Relaxed surfaces of MgPdAs (I4/mmm)

Miller indices refer to the conventional cell with roughly a = 4.2 Å, c = 11.7 Å. A slab's termination, or an adsorbate's site, needn't be the most stable one. Unless it was free, the lattice is the bulk crystal's, which may come from another functional.

A (103) slab (20 As, 20 Mg and 20 Pd atoms), relaxed in r2SCAN with the first 26 atoms held:
60
Lattice="8.7646 0 0 -2.1912 8.8234 0 0 0 28.9363" pbc="T T F"
Pd 2.191 3.926 11.545
Pd 6.573 3.926 11.545
As 2.191 1.316 11.914
As 6.573 1.316 11.914
Mg 0 7.522 12.276
Mg 4.382 7.522 12.276
Pd 0 2.294 13.007
Pd 4.382 2.294 13.007
Mg 2.191 5.889 13.737
Mg 6.573 5.889 13.737
As 2.191 3.272 14.099
As 6.573 3.272 14.099
Pd 2.191 0.661 14.468
Pd 6.573 0.661 14.468
As 0 6.874 14.837
As 4.382 6.874 14.837
Mg 0 4.257 15.199
Mg 4.382 4.257 15.199
Pd 2.191 7.852 15.93
Pd 6.573 7.852 15.93
Mg 2.191 2.624 16.661
Mg 6.573 2.624 16.661
As 2.191 0.007 17.022
As 6.573 0.007 17.022
Pd 0 6.22 17.391
Pd 4.382 6.22 17.391
Mg 6.568 2.155 7.802
As 0.023 0.962 8.269
As 4.331 0.995 8.256
Mg -0.01 8.299 8.265
Pd 6.473 7.185 8.821
As 6.572 4.593 8.947
Pd 2.295 7.24 8.856
As 2.187 4.731 8.959
Pd 6.577 0.09 9.5
Mg 0.093 3.111 9.966
Mg 4.273 3.057 9.996
Pd -0.005 5.766 9.976
Pd 4.394 5.612 10.132
Mg 0.065 0.27 10.798
Mg 4.317 0.276 10.8
As 2.182 6.432 11.221
As 6.585 6.477 11.266
As 0.01 3.714 17.715
As 4.371 3.669 17.67
Mg 0.065 1.046 18.137
Mg 4.317 1.052 18.139
Pd 6.561 4.533 18.805
Mg 6.683 7.088 18.941
Pd 2.196 4.38 18.961
Mg 2.098 7.035 18.97
Pd 6.57 1.233 19.437
As 0.004 5.415 19.978
As 4.384 5.553 19.989
Pd -0.103 2.906 20.08
Pd 4.482 2.961 20.115
As 0.052 0.327 20.68
As 4.36 0.36 20.667
Mg 2.201 1.847 20.671
Mg 4.387 7.991 21.134

A (103) slab (10 As, 10 Mg and 10 Pd atoms), relaxed in r2SCAN with the first 11 atoms held:
30
Lattice="4.3823 0 0 -2.1912 8.8234 0 0 0 28.2055" pbc="T T F"
Mg 0 0.992 11.545
Pd 2.191 4.587 12.276
Mg 0 8.183 13.007
As 0 5.565 13.368
Pd 0 2.955 13.737
As 0 0.344 14.107
Mg 2.191 6.55 14.468
Pd 2.191 1.323 15.199
Mg 0 4.918 15.93
As 0 2.301 16.291
Pd 2.191 8.513 16.661
Mg 0 2.048 7.432
As 2.191 3.309 7.446
Pd 2.192 0.731 8.104
As -0.001 7.04 8.212
Mg 2.19 5.424 9.064
Pd 2.191 8.04 9.308
Mg 2.191 2.616 9.979
As 0 8.752 10.517
Pd -0.002 6.195 10.714
As -0.001 3.614 11.191
As 2.191 5.97 16.997
Mg 2.191 3.274 17.615
Pd 0 6.819 18.188
Mg 0 1.447 18.789
Pd 2.192 5.288 19.419
As 2.191 7.766 19.458
Pd 0.001 3.749 19.725
As 2.192 2.652 20.254
Mg 0 8.81 20.351

A (105) slab (20 As, 20 Mg and 20 Pd atoms), relaxed in r2SCAN with the first 22 atoms held:
60
Lattice="8.7646 0 0 -2.1912 12.4367 0 0 0 24.6897" pbc="T T F"
As 2.191 9.27 10.526
As 6.573 9.27 10.526
Mg 2.191 11.899 10.789
Mg 6.573 11.899 10.789
Pd 0 4.716 11.308
Pd 4.382 4.716 11.308
Mg 0 9.969 11.826
Mg 4.382 9.969 11.826
As 2.191 0.161 12.09
As 6.573 0.161 12.09
Pd 2.191 2.785 12.345
Pd 6.573 2.785 12.345
As 2.191 5.41 12.6
As 6.573 5.41 12.6
Mg 2.191 8.039 12.863
Mg 6.573 8.039 12.863
Pd 0 0.855 13.382
Pd 4.382 0.855 13.382
Mg 0 6.108 13.9
Mg 4.382 6.108 13.9
As 0 8.737 14.164
As 4.382 8.737 14.164
As 6.535 7.89 7.936
As 2.153 7.953 7.993
As 4.441 0.646 8.336
Pd 2.066 10.421 8.343
Pd 6.625 10.393 8.341
Mg -0.041 11.883 8.271
As 8.634 0.649 8.37
Pd 4.35 11.689 8.737
Mg -0.112 6.065 8.846
Mg 4.289 6.007 8.955
As 1.979 4.439 9.106
Pd -0.033 8.697 9.205
Pd 4.372 8.613 9.251
Mg 6.516 1.597 9.651
Mg 3.635 2.54 10.036
As 6.527 4.167 9.952
Mg 0.574 2.432 10.236
Pd 2.106 6.707 10.345
Pd 6.529 6.716 10.336
Pd 0.085 11.3 14.344
Pd 4.427 11.291 14.354
Mg 3.808 3.139 14.453
As 6.62 1.404 14.737
Mg 0.747 3.031 14.654
Mg 6.631 3.974 15.039
Pd 6.583 9.395 15.438
Pd 2.224 9.31 15.485
As 2.403 1.132 15.584
Mg -2.098 12 15.735
Mg 2.303 11.943 15.844
Pd 6.606 6.319 15.953
As 4.513 4.922 16.32
Pd 0.125 7.586 16.346
Pd 4.331 7.614 16.349
As -0.059 4.925 16.354
Mg 2.233 6.124 16.419
As 0.038 10.054 16.696
As 4.421 10.118 16.754

A (211) slab (12 As, 12 Mg and 12 Pd atoms), relaxed in r2SCAN with the first 14 atoms held:
36
Lattice="6.6516 0 0 2.3208 8.7902 0 0 0 25.6785" pbc="T T F"
As 2.467 4.493 10.786
Pd 5.93 0.737 11.026
As 5.062 5.771 11.267
Mg 1.882 2.02 11.51
Pd 4.486 3.303 11.993
Mg 7.09 4.586 12.476
As 3.911 0.834 12.719
Pd 3.043 5.869 12.96
As 6.505 2.113 13.2
Mg 5.647 7.152 13.443
Pd 8.251 8.435 13.926
Mg 1.882 0.927 14.41
As 7.675 5.966 14.652
Pd 4.486 2.21 14.893
As 6.318 3.958 7.522
Pd 3.203 0.268 8.066
Mg 2.06 2.934 8.222
Mg 5.128 1.935 8.573
As 7.773 8.144 8.774
Pd 4.28 4.314 9.104
Mg 7.045 5.742 9.16
As 1.248 0.496 9.437
Pd 6.784 3.355 10.149
Pd 3.007 6.928 10.069
Mg 5.754 8.209 10.528
As 3.672 7.197 15.268
Mg 7.013 3.498 15.435
Pd 6.017 8.317 15.755
Pd 3.004 4.807 15.921
As 2.454 2.412 16.496
Mg 6.053 6.004 16.901
Pd 8.572 7.724 16.911
As 4.965 3.727 17.032
Mg 5.08 1.232 17.402
Mg 1.907 0.008 17.681
As 6.608 7.876 18.528

A (112) slab (10 As, 10 Mg and 10 Pd atoms), relaxed in r2SCAN:
30
Lattice="6.1975 0 0 0 6.6516 0 0 0 28.0298" pbc="T T F"
As 3.088 6.475 7.833
Mg 3.088 2.532 8.427
Pd 1.57 4.635 8.698
Pd 4.603 4.632 8.7
As 6.186 2.575 9.017
Mg 1.496 0.437 9.826
Mg 4.681 0.436 9.826
As 6.187 4.981 10.681
Pd 1.556 2.973 11.159
Pd 4.63 2.973 11.165
As 3.091 1.014 11.96
Mg 1.561 5.642 12.648
Mg 4.627 5.651 12.654
As 3.098 3.588 13.33
Pd 1.549 1.599 14.015
Pd 4.648 1.599 14.015
As 0.001 6.261 14.7
Mg 1.538 4.208 15.382
Mg 4.67 4.199 15.376
As 0.008 2.184 16.07
Pd 1.543 0.225 16.871
Pd 4.666 0.225 16.864
As 3.109 4.869 17.349
Mg 1.603 2.761 18.204
Mg 4.615 2.762 18.203
As 3.111 0.623 19.013
Pd 1.529 5.215 19.332
Pd 4.693 5.217 19.33
Mg 0.011 0.666 19.603
As 0.01 3.375 20.197
